Relaxed structures: Fm-3m Cu(111) on P-3m1 Pr2O2Se(0001)

7 cells of Cu(111) on 3 of Pr2O2Se(0001), with [2-31] along [1-100]; the film is strained by +4.5% and +4.5% in the plane and −2.9% along its normal. The learned potential PET-MAD placed the film on the substrate, for up to three pairs of terminations. DFT then relaxed up to 6 Å on each side of the interface, with the rest of the substrate held and the rest of the film rigid, and the same atoms of each slab alone.

The interface (Cu42O18Pr18Se9), relaxed in r2SCAN+rVV10:
87
Lattice="0 6.9774 0 -6.0426 -3.4887 0 0 0 44.8" pbc="T T F"
O -4.03 2.324 6.605
O -0.002 2.324 6.605
O -2.016 5.813 6.605
Pr -4.031 -2.326 7.167
Pr -2.017 1.162 7.167
Pr -0.003 4.651 7.167
Se -4.029 0.003 9.26
Se -0.001 0.003 9.26
Se -2.015 3.492 9.26
Pr -2.014 -1.163 11.352
Pr -4.028 2.326 11.352
Pr 0 2.326 11.352
O -4.028 -2.326 11.966
O -2.014 1.163 11.966
O 0 4.652 11.966
O -2.014 -1.163 13.743
O -4.028 2.326 13.743
O 0 2.326 13.743
Pr -4.028 -2.326 14.357
Pr -2.014 1.163 14.357
Pr 0 4.652 14.357
Se -4.028 0 16.395
Se 0 0 16.395
Se -2.014 3.489 16.395
Pr -2.014 -1.163 18.433
Pr -4.028 2.326 18.433
Pr 0 2.326 18.433
O -4.028 -2.326 19.048
O -2.014 1.163 19.048
O 0 4.652 19.048
O -2.014 -1.163 20.825
O -4.028 2.326 20.825
O 0 2.326 20.825
Pr -4.028 -2.325 21.442
Pr -2.014 1.162 21.442
Pr -0.001 4.652 21.442
Se -6.016 -3.469 23.491
Se -4.061 0.018 23.491
Se -2.015 3.456 23.491
Pr -2.018 -1.16 25.427
Pr -4.033 2.328 25.602
Pr -0.004 2.328 25.579
O -2.026 1.116 26.103
O -3.984 4.674 26.099
O -0.046 4.686 26.105
Cu -2.309 0.496 28.086
Cu -3.324 4.758 28.086
Cu -0.457 5.24 28.088
Cu -5.813 -2.692 28.391
Cu -4.853 -0.171 28.388
Cu -1.472 2.889 28.39
Cu -4.045 2.337 28.514
Cu -2.03 -1.154 30.012
Cu -4.607 -1.682 30.279
Cu -3.677 0.787 30.297
Cu -1.2 1.345 30.281
Cu -5.566 2.792 30.3
Cu -2.886 3.426 30.3
Cu -0.281 3.856 30.279
Cu -3.434 -0.689 32.236
Cu -0.915 -0.16 32.237
Cu -0.008 2.336 32.246
Cu -1.718 4.373 32.236
Cu -5.162 1.324 32.254
Cu -2.598 1.867 32.255
Cu -4.352 3.819 32.254
Cu -5.762 -2.641 34.235
Cu -4.899 -0.149 34.235
Cu -2.309 0.349 34.235
Cu -4.036 2.343 34.235
Cu -1.446 2.841 34.235
Cu -3.172 4.835 34.235
Cu -0.583 5.333 34.235
Cu -4.606 -1.644 36.214
Cu -2.017 -1.146 36.214
Cu -3.743 0.848 36.214
Cu -1.153 1.346 36.214
Cu -5.47 2.842 36.214
Cu -2.88 3.34 36.214
Cu -0.29 3.838 36.214
Cu -3.456 -0.647 38.174
Cu -0.867 -0.149 38.174
Cu -5.183 1.346 38.174
Cu -2.593 1.845 38.174
Cu -0.003 2.343 38.174
Cu -4.32 3.838 38.174
Cu -1.73 4.337 38.174

The strained slab of Fm-3m Cu(111) alone (Cu42), relaxed in r2SCAN+rVV10:
42
Lattice="0 6.9774 0 -6.0426 -3.4887 0 0 0 23.04" pbc="T T F"
Cu -5.772 -2.641 6.594
Cu -4.909 -0.149 6.594
Cu -2.319 0.349 6.594
Cu -4.046 2.343 6.594
Cu -1.456 2.841 6.594
Cu -3.183 4.835 6.594
Cu -0.593 5.333 6.594
Cu -4.622 -1.643 8.553
Cu -2.032 -1.145 8.553
Cu -3.759 0.849 8.553
Cu -1.169 1.347 8.553
Cu -5.485 2.842 8.553
Cu -2.895 3.341 8.553
Cu -0.306 3.839 8.553
Cu -3.471 -0.645 10.53
Cu -0.881 -0.147 10.53
Cu -5.198 1.348 10.53
Cu -2.608 1.847 10.53
Cu -0.018 2.345 10.53
Cu -4.334 3.84 10.53
Cu -1.745 4.339 10.53
Cu -5.775 -2.639 12.507
Cu -4.912 -0.147 12.507
Cu -2.322 0.351 12.507
Cu -4.048 2.345 12.507
Cu -1.459 2.843 12.507
Cu -3.185 4.837 12.507
Cu -0.596 5.335 12.507
Cu -4.619 -1.642 14.486
Cu -2.03 -1.144 14.486
Cu -3.756 0.85 14.486
Cu -1.166 1.348 14.486
Cu -5.482 2.844 14.486
Cu -2.893 3.342 14.486
Cu -0.303 3.84 14.486
Cu -3.469 -0.645 16.446
Cu -0.88 -0.147 16.446
Cu -5.196 1.349 16.446
Cu -2.606 1.847 16.446
Cu -0.016 2.345 16.446
Cu -4.332 3.84 16.446
Cu -1.743 4.339 16.446
